Relaxed crystal structures

Sn4TeBr6 (R3), relaxed in r2SCAN+rVV10:
{"group": "R3", "cell": {"a": 11.242, "c": 10.537}, "sites": [["Sn", "3a", 0, 0, 0.51], ["Sn", "9b", 0.0295, 0.2256, 0.1268], ["Te", "3a", 0, 0, -0.0348], ["Br", "9b", 0.4214, 0.1757, -0.0208], ["Br", "9b", 0.5631, 0.8514, -0.0311]]}

Si4TeBr6 (I-4), relaxed in r2SCAN+rVV10:
{"group": "I-4", "cell": {"a": 10.787, "c": 14.329}, "sites": [["Si", "8g", 0.1256, 0.1298, 0.0919], ["Si", "8g", 0.2538, 0.0029, 0.0011], ["Te", "4e", 0, 0, 0.2047], ["Br", "8g", 0.2448, 0.2526, 0.1779], ["Br", "8g", 0.3708, 0.1178, -0.0915], ["Br", "8g", 0.3667, -0.1119, 0.0968]]}
